Relaxed structures from a DFT study of these cases:
- tetrakis(dimethylamido)hafnium adsorbed on a full inhibitor layer of aniline (bound by aniline + OH* → C6H6N* + H2O; 2.7 per nm²), less one molecule per cell, on amorphous TiO2 with 4.1 OH per nm²
- the reaction O-H* + Hf(NMe2)4 → O-Hf(NMe2)3* + HNMe2 (Hf(NMe2)4 = tetrakis(dimethylamido)hafnium) at a full inhibitor layer of aniline (bound by aniline + OH* → C6H6N* + H2O; 2.7 per nm²), less one molecule per cell, on amorphous TiO2 with 4.1 OH per nm²
- the reaction [C6H5N]H* + Hf(NMe2)4 → [C6H5N]Hf(NMe2)3* + HNMe2 (Hf(NMe2)4 = tetrakis(dimethylamido)hafnium) at a full inhibitor layer of aniline (bound by aniline + OH* → C6H6N* + H2O; 2.7 per nm²), less one molecule per cell, on amorphous TiO2 with 4.1 OH per nm²
- the reaction [C6H5N]H* + Hf(NMe2)4 → [C6H5N]Hf(NMe2)3* + HNMe2 (Hf(NMe2)4 = tetrakis(dimethylamido)hafnium) at a full inhibitor layer of aniline (bound by aniline + OH* → C6H6N* + H2O; 2.7 per nm²) on amorphous TiO2 with 4.1 OH per nm²
- the reaction O-H* + Hf(NMe2)4 → O-Hf(NMe2)3* + HNMe2 (Hf(NMe2)4 = tetrakis(dimethylamido)hafnium) at a full inhibitor layer of aniline (bound by aniline + OH* → C6H6N* + H2O; 2.7 per nm²) on amorphous TiO2 with 4.1 OH per nm²
- tetrakis(dimethylamido)hafnium adsorbed on a full inhibitor layer of aniline (bound by aniline + OH* → C6H6N* + H2O; 2.7 per nm²) on amorphous TiO2 with 4.1 OH per nm²

They can include metastable forms and reference structures, such as a clean host or a free molecule. Learned potentials proposed many of the starting structures, and made any amorphous part.

A slab (C32H50HfN8O71Ti36), relaxed in r2SCAN+rVV10 with the first 47 atoms held:
198
Lattice="13 0 0 -6.5 11.2583 0 0 0 30" pbc="T T F"
O 7.145 3.862 6
O -3.152 5.491 6.403
O 4.19 3.112 6.476
O 3.922 0.177 6.751
Ti 8.773 4.061 6.781
O -2.293 8.465 6.923
O 9.6 2.466 7.042
Ti 5.65 3.967 7.07
Ti -2.344 6.75 7.475
Ti 3.905 1.723 7.724
O 5.365 5.664 7.66
Ti -2.189 10.043 7.885
O -0.652 6.258 7.987
Ti 9.406 1.253 8.396
O 8.118 4.448 8.43
O 4.618 8.38 8.356
O 4.009 11.092 8.418
O 5.609 2.754 8.466
O 7.615 0.843 8.588
O 2.293 1.978 8.579
O -0.467 9.516 8.633
O -3.709 9.711 8.83
Ti 5.281 6.845 9.042
O 4.681 0.531 9.054
O -3.212 6.684 9.059
O 7.301 7.459 9.077
O 1.489 4.777 9.332
O 6.505 10.214 9.357
Ti 4.756 9.804 9.48
Ti 6.247 1.338 9.596
Ti 8.244 5.801 9.605
Ti 0.101 5.889 9.558
Ti -5.105 9.102 9.731
O 9.809 2.031 9.945
O 3.756 6.204 9.909
Ti 1.299 1.832 10.098
Ti 0.307 9.35 10.187
O 2.165 9.78 10.227
O -0.526 1.768 10.281
O 6.402 5.481 10.282
O 0.693 7.411 10.531
Ti 2.87 4.807 10.566
O -1.097 5.112 10.661
O 4.293 3.589 10.766
O 5.373 8.192 10.752
O -0.17 11.157 10.923
O 1.778 0.325 10.963
O 6.806 2.563 11.087
Ti 10.983 1.416 11.197
O 8.906 5.056 11.168
O -1.377 8.978 11.263
O 4.402 10.72 11.281
O 1.81 3.077 11.35
Ti 5.817 4.224 11.414
O -4.347 8.746 11.41
Ti -2.448 4.96 11.843
Ti 2.659 10.15 11.965
O 10.694 3.059 12.137
O 1.934 5.525 12.091
O 8.819 0.751 12.154
O 4.658 5.576 12.306
Ti 1.5 7.3 12.305
O 3.109 8.138 12.315
Ti -2.801 8.593 12.327
Ti 5.035 7.5 12.351
O 0.931 9.374 12.437
O -2.403 6.769 12.545
Ti -0.72 10.472 12.625
Ti 2.143 0.061 12.723
Ti 7.535 1.891 12.738
O -2.672 10.64 12.723
O 6.774 6.95 12.98
O 11.902 1.188 13.115
Ti 1.801 3.352 13.22
O 6.239 3.853 13.316
O 6.357 0.728 13.52
O 5.43 8.933 13.494
O -5.595 10.28 13.522
O 2.072 1.613 13.612
O -2.249 4.736 13.807
Ti -1.545 2.976 13.887
O 0.52 6.932 13.904
O -1.191 9.143 13.922
Ti 5.398 10.78 13.903
O 0.173 3.639 13.953
H 0.256 6.003 14.006
Ti 7.281 8.306 14.02
O 3.446 10.462 14.001
O 8.396 2.703 14.136
Ti 4.662 4.977 14.106
O -3.805 8.154 14.06
O 3.173 3.982 14.228
Ti -2.927 6.453 14.421
O 4.127 6.691 14.503
Ti 7.394 4.229 14.923
H 7.266 0.549 15.032
O 8.563 5.584 15.013
Ti -0.469 8.327 15.321
O 10.724 2.333 15.428
O 1.286 8.976 15.445
O 5.863 5.058 15.533
O -1.636 6.847 15.575
Ti 2.708 10.027 15.641
O 7.96 0.447 15.714
H 0.401 2.145 15.73
O 6.673 7.913 15.683
N 5.909 10.895 15.715
Ti 4.953 7.315 16.034
H 5.622 9.967 16.045
H 5.672 1.988 16.205
Ti 9.128 1.95 16.204
H 2.225 6.375 16.186
O 4.007 8.844 16.24
O 7.73 3.246 16.485
H -1.198 10.375 16.541
C 0.621 1.561 16.611
H 4.29 3.027 16.618
C 0.216 0.222 16.678
H 9.695 4.723 16.849
N -1.238 9.382 16.766
C 4.957 2.234 16.991
H -0.027 5.834 17.003
N 9.856 0.201 17.153
H 10.868 0.308 17.168
H 4.313 1.357 17.151
C 2.074 6.149 17.237
H -1.719 4.079 17.298
H 7.868 6.166 17.319
H 1.561 3.192 17.622
C 10.251 4.227 17.643
N 4.454 6.356 17.632
C 1.28 2.147 17.68
C 0.804 5.847 17.702
H 6.838 9.666 17.83
C -5.914 10.722 17.804
H 0.861 10.652 17.84
H -1.759 7.053 17.931
N 9.642 2.934 18.027
C 3.179 6.11 18.106
C -1.675 9.195 18.06
N 5.632 2.64 18.207
H 5.181 5.915 18.199
C 7.662 6.501 18.338
H 6.866 7.258 18.269
C 2.973 10.697 18.286
H 4.804 0.033 18.546
H 11.489 2.013 18.546
H -2.722 4.906 18.508
C 1.649 10.294 18.492
Hf 7.473 3.444 18.632
C -1.889 7.907 18.581
H 8.553 7.022 18.71
C 1.553 1.413 18.831
C 1.234 0.06 18.873
H 3.818 3.447 18.938
C -1.876 10.291 18.921
C 10.545 2.327 19.01
C 0.591 5.508 19.036
H 4.985 10.559 19.024
N 7.265 5.404 19.205
C 3.961 10.238 19.171
C 4.66 2.83 19.272
H -0.402 5.262 19.389
H 10.077 1.479 19.5
C 2.951 5.777 19.451
C 1.343 9.427 19.539
H 4.248 1.872 19.621
H 2.024 1.891 19.679
H 0.318 9.112 19.684
H -5.009 10.72 19.739
H 10.801 3.062 19.781
C 1.675 5.477 19.904
C -2.251 7.734 19.907
H 5.115 3.319 20.139
H 3.794 5.753 20.133
H 6.434 0.857 20.219
C 3.641 9.393 20.216
C -2.248 10.104 20.241
H -2.395 6.728 20.288
H 6.038 6.628 20.415
C 2.328 8.97 20.399
N 7.657 2.541 20.453
C 6.864 5.905 20.505
C -2.434 8.824 20.754
H 1.528 5.217 20.947
H 4.426 9.054 20.884
H -2.379 10.971 20.881
C 7.082 1.317 20.964
H 7.69 6.431 21.008
H 8.996 4.058 21.053
H 7.858 0.582 21.224
H 6.536 5.091 21.154
H 2.073 8.292 21.203
C 8.546 3.135 21.433
H 9.364 2.454 21.712
H -2.711 8.679 21.79
H 6.491 1.503 21.875
H 8.007 3.391 22.358

A slab (C32H50HfN8O71Ti36), relaxed in r2SCAN+rVV10 with the first 47 atoms held:
198
Lattice="13 0 0 -6.5 11.2583 0 0 0 30" pbc="T T F"
O 7.145 3.862 6
O -3.152 5.491 6.403
O 4.19 3.112 6.476
O 3.922 0.177 6.751
Ti 8.773 4.061 6.781
O -2.293 8.465 6.923
O 9.6 2.466 7.042
Ti 5.65 3.967 7.07
Ti -2.344 6.75 7.475
Ti 3.905 1.723 7.724
O 5.365 5.664 7.66
Ti -2.189 10.043 7.885
O -0.652 6.258 7.987
Ti 9.406 1.253 8.396
O 8.118 4.448 8.43
O 4.618 8.38 8.356
O 4.009 11.092 8.418
O 5.609 2.754 8.466
O 7.615 0.843 8.588
O 2.293 1.978 8.579
O -0.467 9.516 8.633
O -3.709 9.711 8.83
Ti 5.281 6.845 9.042
O 4.681 0.531 9.054
O -3.212 6.684 9.059
O 7.301 7.459 9.077
O 1.489 4.777 9.332
O 6.505 10.214 9.357
Ti 4.756 9.804 9.48
Ti 6.247 1.338 9.596
Ti 8.244 5.801 9.605
Ti 0.101 5.889 9.558
Ti -5.105 9.102 9.731
O 9.809 2.031 9.945
O 3.756 6.204 9.909
Ti 1.299 1.832 10.098
Ti 0.307 9.35 10.187
O 2.165 9.78 10.227
O -0.526 1.768 10.281
O 6.402 5.481 10.282
O 0.693 7.411 10.531
Ti 2.87 4.807 10.566
O -1.097 5.112 10.661
O 4.293 3.589 10.766
O 5.373 8.192 10.752
O -0.17 11.157 10.923
O 1.778 0.325 10.963
O 6.803 2.556 11.091
Ti 10.985 1.418 11.198
O 8.909 5.05 11.163
O 1.806 3.087 11.332
O -1.384 8.984 11.252
O 4.392 10.722 11.283
Ti 5.821 4.225 11.418
O -4.352 8.77 11.419
Ti -2.448 4.957 11.846
Ti 2.653 10.16 11.971
O 10.694 3.055 12.14
O 1.94 5.517 12.102
O 8.8 0.764 12.172
O 4.673 5.574 12.313
Ti 1.505 7.298 12.302
O 3.108 8.139 12.318
Ti -2.798 8.591 12.331
Ti 5.043 7.493 12.355
O 0.924 9.383 12.445
O -2.414 6.765 12.545
Ti -0.727 10.487 12.605
Ti 2.134 0.052 12.72
O -2.673 10.643 12.734
Ti 7.524 1.915 12.763
O 6.787 6.967 12.979
O 11.917 1.182 13.104
Ti 1.814 3.378 13.2
O 6.281 3.859 13.307
O 6.331 0.747 13.503
O 5.42 8.924 13.511
O 2.096 1.626 13.559
O -5.611 10.298 13.558
O -2.249 4.725 13.811
Ti -1.522 2.97 13.883
O 0.532 6.949 13.9
O -1.211 9.112 13.883
Ti 5.372 10.775 13.902
O 0.198 3.639 13.954
H 0.281 6.021 14.031
Ti 7.283 8.318 14.032
O 3.423 10.444 13.995
Ti 4.685 4.954 14.12
O -3.805 8.162 14.069
O 8.38 2.691 14.205
O 3.188 3.973 14.225
Ti -2.924 6.446 14.429
O 4.166 6.678 14.519
H 7.242 0.566 15.025
Ti 7.414 4.219 14.988
O 8.555 5.598 15.03
Ti -0.503 8.355 15.304
O 10.743 2.291 15.394
H 0.752 1.864 15.484
O 5.831 4.914 15.57
O -1.628 6.828 15.571
O 1.253 8.962 15.552
Ti 2.65 10.053 15.644
O 7.964 0.465 15.674
O 6.67 7.917 15.696
N 5.813 10.886 15.731
Ti 4.938 7.399 16.029
H 5.401 10.023 16.103
Ti 9.145 1.971 16.205
H 2.3 6.374 16.236
O 3.957 8.892 16.298
H -1.998 10.186 16.274
C 0.791 1.416 16.465
O 7.815 3.302 16.592
N -1.428 9.428 16.635
C 0.106 0.216 16.696
H 9.866 4.695 16.792
H 0.137 5.543 17.039
H -1.53 4.048 17.14
N 9.73 0.177 17.195
H 5.644 2.464 17.186
H 10.735 0.153 17.347
H 2.036 2.946 17.282
C 2.215 5.995 17.251
H 8.909 6.581 17.324
C 1.515 2.017 17.481
C 10.464 4.192 17.552
N 4.577 6.38 17.608
C 0.994 5.523 17.706
H 7.146 0.504 17.938
N 9.88 2.897 17.951
H 7.795 7.769 17.971
C -1.68 9.173 17.963
C 6.7 10.881 17.966
C 3.353 5.945 18.076
H 5.378 5.957 18.077
H -0.23 7.58 18.103
H 6.228 9.918 18.134
C 5.241 2.381 18.196
H 4.277 2.91 18.214
C 8.434 6.918 18.243
H -3.165 10.716 18.2
H 11.77 2.016 18.306
H 5.029 1.319 18.399
H -2.439 4.868 18.419
C 2.588 10.922 18.358
C -0.992 8.145 18.628
C 1.243 11.189 18.634
C -2.616 9.923 18.695
C 1.55 1.455 18.756
C 10.854 2.274 18.848
Hf 7.943 3.833 18.76
N 7.656 5.856 18.864
H -3.789 7.295 18.921
C 0.889 0.254 18.989
C 0.861 5.01 18.993
H 4.347 9.892 19.032
N 6.154 2.937 19.182
H 10.45 1.386 19.325
H -0.094 4.633 19.339
C 3.313 10.123 19.252
C 3.21 5.42 19.371
H 2.098 1.948 19.55
H 11.123 2.978 19.643
H 6.189 7.154 19.687
C 1.979 4.965 19.819
C 0.66 10.689 19.791
H 4.08 5.379 20.015
C 6.921 6.392 19.999
C -1.237 7.869 19.961
C -2.837 9.655 20.038
H -0.386 10.889 19.984
H -5.584 11.052 19.969
H -0.681 7.072 20.442
C 2.722 9.631 20.404
C 5.591 2.774 20.509
H 6.383 5.602 20.529
H 4.579 3.201 20.564
N 8.745 3.685 20.643
H -3.551 10.257 20.587
H 7.599 6.875 20.718
C -2.158 8.625 20.683
C 1.392 9.918 20.684
H 8.3 1.631 20.824
H 5.502 1.71 20.779
H 1.895 4.564 20.824
H 9.483 5.651 20.792
H 3.304 9.012 21.077
H 6.213 3.261 21.26
C 8.803 2.432 21.37
C 9.477 4.713 21.35
H -2.473 4.417 21.517
H 9.84 2.112 21.557
H 0.92 9.528 21.577
H -2.341 8.417 21.731
H 9.046 4.909 22.345
H 8.316 2.52 22.353

A slab (C24H26N4O71Ti36), relaxed in r2SCAN+rVV10 with the first 47 atoms held:
161
Lattice="13 0 0 -6.5 11.2583 0 0 0 30" pbc="T T F"
O 7.145 3.862 6
O -3.152 5.491 6.403
O 4.19 3.112 6.476
O 3.922 0.177 6.751
Ti 8.773 4.061 6.781
O -2.293 8.465 6.923
O 9.6 2.466 7.042
Ti 5.65 3.967 7.07
Ti -2.344 6.75 7.475
Ti 3.905 1.723 7.724
O 5.365 5.664 7.66
Ti -2.189 10.043 7.885
O -0.652 6.258 7.987
Ti 9.406 1.253 8.396
O 8.118 4.448 8.43
O 4.618 8.38 8.356
O 4.009 11.092 8.418
O 5.609 2.754 8.466
O 7.615 0.843 8.588
O 2.293 1.978 8.579
O -0.467 9.516 8.633
O -3.709 9.711 8.83
Ti 5.281 6.845 9.042
O 4.681 0.531 9.054
O -3.212 6.684 9.059
O 7.301 7.459 9.077
O 1.489 4.777 9.332
O 6.505 10.214 9.357
Ti 4.756 9.804 9.48
Ti 6.247 1.338 9.596
Ti 8.244 5.801 9.605
Ti 0.101 5.889 9.558
Ti -5.105 9.102 9.731
O 9.809 2.031 9.945
O 3.756 6.204 9.909
Ti 1.299 1.832 10.098
Ti 0.307 9.35 10.187
O 2.165 9.78 10.227
O -0.526 1.768 10.281
O 6.402 5.481 10.282
O 0.693 7.411 10.531
Ti 2.87 4.807 10.566
O -1.097 5.112 10.661
O 4.293 3.589 10.766
O 5.373 8.192 10.752
O -0.17 11.157 10.923
O 1.778 0.325 10.963
O 6.791 2.571 11.06
Ti 10.99 1.426 11.202
O 8.912 5.042 11.157
O 1.805 3.089 11.328
O -1.397 8.991 11.253
O 4.388 10.727 11.286
Ti 5.81 4.251 11.434
O -4.369 8.76 11.42
Ti -2.448 4.951 11.848
Ti 2.658 10.144 11.972
O 1.958 5.512 12.107
O 8.763 0.736 12.159
O 10.711 3.052 12.156
Ti 1.507 7.296 12.302
O 3.118 8.134 12.349
Ti -2.825 8.574 12.337
O 4.693 5.591 12.352
Ti 5.062 7.509 12.368
O 0.923 9.372 12.44
O -2.432 6.761 12.547
Ti -0.762 10.451 12.587
Ti 2.122 0.054 12.726
Ti 7.459 1.874 12.688
O -2.701 10.62 12.742
O 6.8 6.991 12.998
O 11.925 1.184 13.127
Ti 1.845 3.396 13.195
O 6.323 3.868 13.3
O 6.241 0.76 13.452
O 2.116 1.637 13.545
O 5.419 8.925 13.554
O -5.614 10.304 13.592
O -2.235 4.736 13.809
Ti -1.481 2.988 13.904
O 0.521 6.929 13.875
O -1.203 9.1 13.88
Ti 5.378 10.788 13.945
O 0.237 3.665 13.956
H 0.282 5.998 14.011
O 3.429 10.46 14.028
O 8.388 2.636 14.116
O -3.805 8.171 14.075
Ti 7.284 8.327 14.074
O 3.238 3.973 14.213
Ti 4.744 4.934 14.166
Ti -2.926 6.439 14.447
O 4.242 6.648 14.622
H 7.101 0.412 14.885
Ti 7.476 4.181 15.031
O 8.53 5.616 15.016
Ti -0.494 8.35 15.311
O 10.76 2.371 15.417
O 7.854 0.371 15.508
H 0.895 1.795 15.46
O 5.872 4.747 15.631
O -1.635 6.845 15.579
O 1.291 8.88 15.569
Ti 2.629 10.035 15.663
Ti 9.033 1.885 15.841
O 6.686 7.926 15.755
N 5.796 10.944 15.775
Ti 4.955 7.457 16.103
H 2.365 6.377 16.238
H 5.337 10.114 16.17
H -2.034 10.167 16.235
O 3.966 8.952 16.364
C 0.869 1.408 16.467
O 8.114 3.219 16.531
N -1.368 9.493 16.597
C 0.078 0.287 16.744
H 0.183 5.523 16.977
N 9.633 0.332 17.125
H 2.23 2.867 17.233
C 2.255 5.992 17.247
H 10.631 0.31 17.316
C 1.623 1.999 17.467
C 1.024 5.51 17.664
N 4.598 6.437 17.69
H 7.22 1.256 17.939
C -1.536 9.259 17.947
C 3.366 5.962 18.111
H 0.167 7.936 18.089
C 6.574 11.028 18.052
H -3.243 10.555 18.172
H 5.363 6.131 18.282
H 5.998 10.135 18.267
C 2.418 11.237 18.314
C 7.676 0.546 18.617
C -0.678 8.372 18.614
C -2.574 9.863 18.673
C 1.591 1.5 18.767
C 0.855 4.999 18.947
H 3.913 9.834 18.955
C 0.811 0.385 19.052
C 2.973 10.311 19.205
H -0.109 4.621 19.263
C 3.188 5.431 19.399
H 2.173 1.978 19.545
C 7.03 0.219 19.8
C 1.948 4.964 19.807
C -0.881 8.065 19.948
H 6.067 0.664 20.019
C -2.755 9.564 20.014
H 4.035 5.399 20.077
H -5.72 11.24 20.057
H -0.206 7.371 20.435
C 2.325 9.999 20.39
H -3.563 10.039 20.557
C -1.92 8.656 20.66
C 1.105 10.587 20.698
H 1.835 4.563 20.808
H 2.774 9.283 21.069
H 0.592 10.336 21.617
H -2.072 8.42 21.707

A slab (C24H26N4O71Ti36), relaxed in r2SCAN+rVV10 with the first 47 atoms held:
161
Lattice="13 0 0 -6.5 11.2583 0 0 0 30" pbc="T T F"
O 7.145 3.862 6
O -3.152 5.491 6.403
O 4.19 3.112 6.476
O 3.922 0.177 6.751
Ti 8.773 4.061 6.781
O -2.293 8.465 6.923
O 9.6 2.466 7.042
Ti 5.65 3.967 7.07
Ti -2.344 6.75 7.475
Ti 3.905 1.723 7.724
O 5.365 5.664 7.66
Ti -2.189 10.043 7.885
O -0.652 6.258 7.987
Ti 9.406 1.253 8.396
O 8.118 4.448 8.43
O 4.618 8.38 8.356
O 4.009 11.092 8.418
O 5.609 2.754 8.466
O 7.615 0.843 8.588
O 2.293 1.978 8.579
O -0.467 9.516 8.633
O -3.709 9.711 8.83
Ti 5.281 6.845 9.042
O 4.681 0.531 9.054
O -3.212 6.684 9.059
O 7.301 7.459 9.077
O 1.489 4.777 9.332
O 6.505 10.214 9.357
Ti 4.756 9.804 9.48
Ti 6.247 1.338 9.596
Ti 8.244 5.801 9.605
Ti 0.101 5.889 9.558
Ti -5.105 9.102 9.731
O 9.809 2.031 9.945
O 3.756 6.204 9.909
Ti 1.299 1.832 10.098
Ti 0.307 9.35 10.187
O 2.165 9.78 10.227
O -0.526 1.768 10.281
O 6.402 5.481 10.282
O 0.693 7.411 10.531
Ti 2.87 4.807 10.566
O -1.097 5.112 10.661
O 4.293 3.589 10.766
O 5.373 8.192 10.752
O -0.17 11.157 10.923
O 1.778 0.325 10.963
O 6.789 2.567 11.067
Ti 10.989 1.424 11.202
O 8.904 5.045 11.16
O 1.806 3.084 11.338
O -1.39 8.984 11.264
O 4.39 10.726 11.282
Ti 5.811 4.248 11.432
O -4.368 8.747 11.415
Ti -2.452 4.954 11.841
Ti 2.662 10.138 11.966
O 1.955 5.525 12.098
O 8.77 0.732 12.159
O 10.69 3.053 12.151
O 4.687 5.588 12.34
Ti 1.503 7.298 12.305
O 3.117 8.14 12.348
Ti -2.832 8.579 12.334
Ti 5.055 7.508 12.366
O 0.926 9.364 12.43
O -2.433 6.766 12.541
Ti -0.753 10.435 12.601
Ti 2.128 0.057 12.727
Ti 7.461 1.858 12.69
O -2.698 10.613 12.736
O 6.797 6.983 12.987
O 11.924 1.19 13.122
Ti 1.834 3.37 13.207
O 6.307 3.868 13.309
O 6.268 0.736 13.477
O 5.421 8.926 13.547
O 2.088 1.623 13.579
O -5.609 10.288 13.556
O -2.237 4.748 13.795
Ti -1.497 2.989 13.892
O 0.22 3.68 13.947
O 0.496 6.902 13.871
O -1.183 9.129 13.922
Ti 5.404 10.792 13.944
H 0.251 5.968 13.979
O 3.454 10.498 14.038
O 8.357 2.616 14.138
Ti 4.733 4.932 14.15
O -3.806 8.164 14.067
Ti 7.281 8.316 14.062
O 3.232 3.965 14.207
Ti -2.936 6.438 14.433
O 4.225 6.649 14.588
H 7.128 0.402 14.925
Ti 7.455 4.183 15.039
O 8.534 5.603 15.007
Ti -0.462 8.3 15.311
O 10.728 2.418 15.405
O 1.335 8.885 15.414
O 7.837 0.357 15.6
O 5.866 4.805 15.625
O -1.644 6.845 15.584
H 0.491 2.146 15.685
O 6.697 7.888 15.739
Ti 2.674 10.018 15.657
N 5.911 10.953 15.757
Ti 9.006 1.889 15.868
Ti 4.964 7.406 16.083
H 2.319 6.456 16.197
H 5.513 10.102 16.169
O 4.022 8.931 16.288
C 0.872 1.513 16.471
O 8.072 3.223 16.548
H -1.12 10.407 16.465
C 0.393 0.206 16.602
N -1.153 9.425 16.731
H 0.092 5.693 16.91
N 9.853 0.407 17.037
H 10.853 0.584 16.97
H 2.175 3.026 17.24
C 2.178 6.083 17.207
C 1.822 2.007 17.354
C 0.922 5.658 17.611
C -5.609 10.662 17.643
N 4.531 6.42 17.676
H 7.036 9.642 17.74
H 1.042 10.459 17.721
H -1.75 7.165 17.988
C 3.277 6.002 18.084
C -1.453 9.294 18.072
C 3.098 10.918 18.206
H 5.271 6.103 18.295
C 2.302 1.209 18.386
C 1.876 10.258 18.385
H 5.249 0.135 18.499
C -4.668 11.164 18.525
C -1.732 8.035 18.631
C 0.716 5.152 18.891
C -1.458 10.415 18.92
H 5.076 11.214 19.001
H 3.036 1.602 19.08
C 4.131 10.697 19.129
H -0.266 4.814 19.196
H -4.289 10.529 19.317
C 3.061 5.473 19.366
C 1.72 9.347 19.427
H 0.778 8.824 19.537
C 1.797 5.06 19.761
C -1.983 7.913 19.988
H 3.899 5.396 20.053
C 3.954 9.806 20.172
C 2.755 9.108 20.316
C -1.703 10.278 20.275
H -2.191 6.931 20.4
H 1.658 4.657 20.758
C -1.964 9.026 20.824
H 4.765 9.645 20.873
H -1.686 11.157 20.911
H 2.628 8.393 21.119
H -2.149 8.92 21.886

A slab (C32H50HfN8O71Ti36), relaxed in r2SCAN+rVV10 with the first 47 atoms held:
198
Lattice="13 0 0 -6.5 11.2583 0 0 0 30" pbc="T T F"
O 7.145 3.862 6
O -3.152 5.491 6.403
O 4.19 3.112 6.476
O 3.922 0.177 6.751
Ti 8.773 4.061 6.781
O -2.293 8.465 6.923
O 9.6 2.466 7.042
Ti 5.65 3.967 7.07
Ti -2.344 6.75 7.475
Ti 3.905 1.723 7.724
O 5.365 5.664 7.66
Ti -2.189 10.043 7.885
O -0.652 6.258 7.987
Ti 9.406 1.253 8.396
O 8.118 4.448 8.43
O 4.618 8.38 8.356
O 4.009 11.092 8.418
O 5.609 2.754 8.466
O 7.615 0.843 8.588
O 2.293 1.978 8.579
O -0.467 9.516 8.633
O -3.709 9.711 8.83
Ti 5.281 6.845 9.042
O 4.681 0.531 9.054
O -3.212 6.684 9.059
O 7.301 7.459 9.077
O 1.489 4.777 9.332
O 6.505 10.214 9.357
Ti 4.756 9.804 9.48
Ti 6.247 1.338 9.596
Ti 8.244 5.801 9.605
Ti 0.101 5.889 9.558
Ti -5.105 9.102 9.731
O 9.809 2.031 9.945
O 3.756 6.204 9.909
Ti 1.299 1.832 10.098
Ti 0.307 9.35 10.187
O 2.165 9.78 10.227
O -0.526 1.768 10.281
O 6.402 5.481 10.282
O 0.693 7.411 10.531
Ti 2.87 4.807 10.566
O -1.097 5.112 10.661
O 4.293 3.589 10.766
O 5.373 8.192 10.752
O -0.17 11.157 10.923
O 1.778 0.325 10.963
O 6.783 2.52 11.146
Ti 10.989 1.445 11.21
O 8.916 5.052 11.161
O -1.383 8.986 11.216
O 1.796 3.081 11.346
O 4.36 10.762 11.269
Ti 5.839 4.197 11.398
O -4.378 8.747 11.416
Ti -2.441 4.926 11.848
Ti 2.635 10.196 11.976
O 1.941 5.529 12.097
O 10.612 3.026 12.205
O 8.712 0.766 12.282
O 4.662 5.565 12.275
Ti 1.512 7.308 12.299
Ti 5.032 7.504 12.347
O 3.11 8.158 12.324
Ti -2.798 8.592 12.287
O 0.918 9.374 12.431
O -2.385 6.768 12.494
Ti -0.727 10.474 12.592
Ti 2.159 0.07 12.719
O -2.669 10.631 12.695
Ti 7.42 1.903 12.903
O 6.781 6.942 12.929
O 11.957 1.175 13.12
Ti 1.804 3.358 13.225
O 6.275 3.848 13.318
O 6.221 0.738 13.524
O 5.483 8.939 13.46
O -5.564 10.287 13.543
O 2.114 1.617 13.605
O -2.18 4.763 13.806
O -1.215 9.082 13.847
O 0.58 6.963 13.932
Ti 5.458 10.778 13.903
Ti -1.536 2.95 13.958
O 0.222 3.63 14.003
Ti 4.665 4.959 14.039
O -3.754 8.195 14.016
Ti 7.336 8.281 13.956
O 3.501 10.434 13.973
H 0.335 6.033 14.064
O 3.19 3.979 14.242
Ti -2.842 6.482 14.367
O 8.156 2.565 14.531
O 4.163 6.676 14.466
O 8.554 5.722 14.772
Ti 7.435 4.356 15
Ti -0.487 8.371 15.278
O 10.716 2.354 15.414
O 1.244 9.102 15.439
O 5.826 5.154 15.526
H 0.446 2.046 15.584
O -1.583 6.874 15.585
O 6.753 7.886 15.643
Ti 2.878 9.774 15.576
N 5.939 10.821 15.751
Ti 5.137 7.097 16.003
H 5.776 9.858 16.059
O 4.094 8.633 16.174
H 2.413 6.356 16.305
H -1.467 10.451 16.312
Ti 8.956 2.164 16.409
C 0.64 1.54 16.516
N -1.352 9.492 16.632
C 0.236 0.211 16.682
H 10.673 0.247 16.68
O 7.947 3.934 16.657
N 9.66 0.137 16.802
H 5.375 2.426 16.925
H 9.982 4.992 16.962
H -1.464 4.142 17.098
H 0.171 5.831 17.137
H 8.051 6.254 17.307
H 1.526 3.264 17.412
C 2.267 6.168 17.365
C 1.258 2.222 17.55
O 7.734 1.649 17.587
C -2.4 4.381 17.616
H 0.796 10.454 17.632
H 4.765 3.928 17.65
H 3.843 2.419 17.832
C 4.845 2.848 17.779
C 1 5.874 17.838
N 4.642 6.427 17.763
C -1.713 9.357 17.949
C -5.901 10.804 17.866
N 9.897 3.163 18.015
H -1.499 7.219 17.987
H 6.866 9.749 17.972
C 2.901 10.671 18.007
H 4.354 0.182 18.237
H 11.644 1.974 18.225
C 3.373 6.19 18.239
C 7.865 6.55 18.337
H 7.068 7.31 18.331
C 1.614 10.21 18.295
H 5.375 6.149 18.414
H -2.159 4.981 18.504
C -1.722 8.098 18.577
H 8.76 7.06 18.715
C -2.062 10.476 18.729
H 4.942 10.701 18.669
C 1.5 1.589 18.767
C 10.799 2.339 18.818
Hf 7.781 3.375 18.775
C 1.199 0.239 18.905
C 3.944 10.346 18.883
H 5.795 1.548 19.013
N 5.624 2.553 19.004
N 7.516 5.408 19.165
C 0.786 5.589 19.186
H 10.268 1.496 19.254
C 1.386 9.443 19.434
H -0.204 5.338 19.545
H 1.919 2.15 19.594
H 11.213 2.937 19.64
C 3.135 5.934 19.601
H 0.385 9.091 19.644
H -5.07 10.972 19.824
C -2.011 7.982 19.927
C 3.709 9.59 20.016
C 1.864 5.626 20.061
C -2.334 10.349 20.081
C 4.901 2.916 20.231
H 4.735 3.991 20.238
H 7.462 0.827 20.342
H 3.928 2.421 20.279
H 3.965 6.005 20.296
C 2.424 9.133 20.298
H -2.002 6.998 20.385
C 7.173 5.882 20.499
H 6.313 6.573 20.469
N 8.272 2.753 20.664
C -2.3 9.103 20.7
H 4.534 9.355 20.679
H -2.59 11.232 20.658
H 8.002 6.446 20.954
C 8.043 1.383 21.082
H 5.502 2.639 21.096
H 1.713 5.426 21.116
H 8.986 0.83 21.214
H 6.919 5.055 21.164
H 2.236 8.532 21.18
H 9.363 4.446 21.257
C 9.104 3.449 21.619
H 10.041 2.903 21.806
H -2.507 9.006 21.759
H 7.504 1.336 22.042
H 8.602 3.564 22.593
